Relaxed point defects in BeCN2 (Cmc21)

Each is one defect in a periodic cell, named by the atoms that it adds and removes. Nearby atoms may have rearranged, and its site needn't be the most stable one. Unless it was free, the lattice is the bulk crystal's, which may come from another functional.

One interstitial H atom (Be22C22HN44, charge +1), loosely relaxed in r2SCAN+rVV10:
89
Lattice="0 -9.5676 0 7.371 -4.7838 -4.2479 8.8452 0 4.2479" pbc="T T T"
N 7.364 -6.609 -3.751
N 7.385 -13.805 -3.509
N 8.862 -9.035 -3.504
H 7.258 -11.835 -2.297
Be 5.454 -11.462 -2.167
C 10.351 -13.762 -2.116
Be 9.114 -11.57 -2.116
C 8.853 -8.962 -2.118
C 11.803 -8.972 -2.117
C 5.875 -8.937 -2.124
Be 4.411 -6.832 -2.12
Be 7.375 -6.835 -2.123
Be 10.315 -6.84 -2.112
C 4.399 -4.193 -2.125
C 7.395 -4.217 -2.139
N 7.451 -12.554 -1.581
N 10.391 -12.523 -1.608
N 2.958 -7.734 -1.622
N 5.918 -7.711 -1.625
N 8.834 -7.73 -1.62
N 11.79 -7.733 -1.625
N 4.354 -2.955 -1.609
N 2.889 -10.109 -1.381
N 5.791 -10.077 -1.385
N 8.879 -10.103 -1.379
N 11.811 -10.11 -1.381
N 4.405 -5.321 -1.387
N 7.379 -5.321 -1.385
N 10.316 -5.324 -1.379
N 13.253 -5.318 -1.388
Be 10.352 -12.31 0.025
Be 13.258 -12.31 -0.009
C 2.935 -10.172 0.007
C 5.873 -10.159 0.007
C 8.867 -10.166 0.012
C 11.803 -10.169 0.006
C 14.747 -10.144 0.003
Be 2.985 -7.528 0.002
Be 5.918 -7.51 0.006
Be 8.859 -7.516 0.009
Be 11.801 -7.519 0.006
Be 14.737 -7.499 -0.001
C 1.482 -5.385 0.01
C 4.43 -5.386 0.004
C 7.387 -5.379 0.008
C 10.331 -5.39 0.011
C 13.27 -5.383 0
Be 1.472 -2.735 0.013
Be 4.4 -2.74 0.027
Be 7.385 -2.7 0.055
N 8.864 -11.404 0.506
N 11.802 -11.407 0.508
N 14.726 -11.393 0.52
N 1.494 -6.63 0.519
N 4.44 -6.625 0.497
N 7.382 -6.612 0.502
N 10.324 -6.626 0.502
N 13.265 -6.618 0.499
N 2.93 -1.839 0.507
N 5.88 -1.835 0.486
N 2.981 -9.038 0.748
N 5.93 -9.03 0.739
N 8.859 -9.031 0.744
N 11.803 -9.035 0.743
N 14.748 -9.012 0.736
N 4.442 -4.254 0.743
N 7.395 -4.242 0.741
N 13.281 -4.246 0.74
N 10.341 -4.256 0.753
Be 11.704 -11.624 2.138
C 5.914 -8.966 2.128
C 8.838 -8.963 2.127
C 11.777 -8.971 2.129
Be 4.476 -6.839 2.129
Be 7.383 -6.83 2.129
Be 10.325 -6.842 2.131
C 7.375 -4.175 2.129
C 10.305 -4.193 2.138
Be 5.879 -2.05 2.126
Be 8.833 -2.052 2.136
N 5.929 -7.727 2.622
N 8.851 -7.723 2.621
N 10.289 -2.955 2.633
N 7.358 -2.939 2.62
N 8.815 -10.1 2.86
N 7.381 -5.314 2.871
N 10.304 -5.332 2.875
Be 8.865 -7.519 4.227
C 8.838 -0.597 4.242

One interstitial H atom (Be22C22HN44, charge -1), loosely relaxed in r2SCAN+rVV10:
89
Lattice="0 -9.5676 0 7.371 -4.7838 -4.2479 8.8452 0 4.2479" pbc="T T T"
N 7.399 -6.639 -3.743
N 7.368 -13.812 -3.522
C 8.85 -8.976 -2.153
C 7.356 -4.174 -2.151
C 10.304 -13.752 -2.138
Be 5.905 -11.605 -2.129
Be 8.829 -11.62 -2.144
Be 11.781 -11.617 -2.129
C 5.9 -8.952 -2.129
Be 4.421 -6.831 -2.128
Be 7.381 -6.831 -2.124
Be 10.307 -6.841 -2.136
C 4.424 -4.172 -2.134
N 7.36 -12.499 -1.645
N 10.311 -12.515 -1.642
N 2.948 -7.731 -1.638
N 5.892 -7.716 -1.624
N 8.853 -7.736 -1.647
N 11.801 -7.724 -1.633
N 4.43 -2.935 -1.634
N 2.958 -10.106 -1.405
N 5.898 -10.089 -1.397
N 8.85 -10.109 -1.433
N 11.766 -10.098 -1.4
N 4.405 -5.312 -1.398
N 7.356 -5.309 -1.398
N 10.294 -5.324 -1.409
N 13.198 -5.315 -1.381
Be 10.303 -12.294 -0.009
Be 13.275 -12.285 -0.008
C 2.952 -10.167 -0.019
C 8.867 -10.153 -0.034
C 11.791 -10.163 -0.011
C 5.886 -10.149 -0.009
C 14.737 -10.147 -0.004
Be 2.938 -7.518 -0.012
Be 5.895 -7.501 0.002
Be 8.866 -7.526 -0.016
Be 11.812 -7.512 0.001
Be 14.778 -7.492 0.007
C 1.478 -5.386 -0.025
C 4.419 -5.374 -0.011
C 7.37 -5.37 -0.013
C 10.321 -5.386 -0.019
C 13.26 -5.377 -0.009
Be 1.463 -2.729 -0.006
Be 4.436 -2.72 -0.004
Be 7.387 -2.714 -0.011
N 8.838 -11.407 0.471
N 11.78 -11.4 0.485
N 14.725 -11.381 0.494
N 1.472 -6.623 0.476
N 4.408 -6.611 0.485
N 7.371 -6.607 0.487
N 10.333 -6.62 0.477
N 13.278 -6.616 0.493
N 2.957 -1.836 0.482
N 5.901 -1.823 0.489
N 2.947 -9.035 0.723
N 5.851 -9.019 0.72
N 8.916 -9.04 0.671
N 11.831 -9.031 0.727
N 14.765 -9.011 0.734
N 1.493 -4.25 0.706
N 10.327 -4.25 0.718
N 4.441 -4.24 0.729
N 7.38 -4.23 0.73
N 13.283 -4.236 0.731
H 7.483 -9.124 2.043
Be 11.792 -11.619 2.115
C 8.599 -8.97 2.098
C 11.803 -8.967 2.113
C 5.905 -8.947 2.12
Be 10.27 -6.866 2.117
Be 7.398 -6.801 2.131
C 4.42 -4.176 2.117
C 7.365 -4.154 2.119
C 10.321 -4.188 2.106
Be 5.889 -2.038 2.121
Be 8.873 -2.035 2.111
N 5.877 -7.698 2.612
N 8.822 -7.668 2.589
N 10.33 -2.951 2.607
N 7.378 -2.916 2.617
N 10.305 -5.327 2.835
N 8.944 -10.122 2.883
N 7.344 -5.289 2.856
Be 8.846 -7.516 4.209
C 8.882 -0.612 4.219
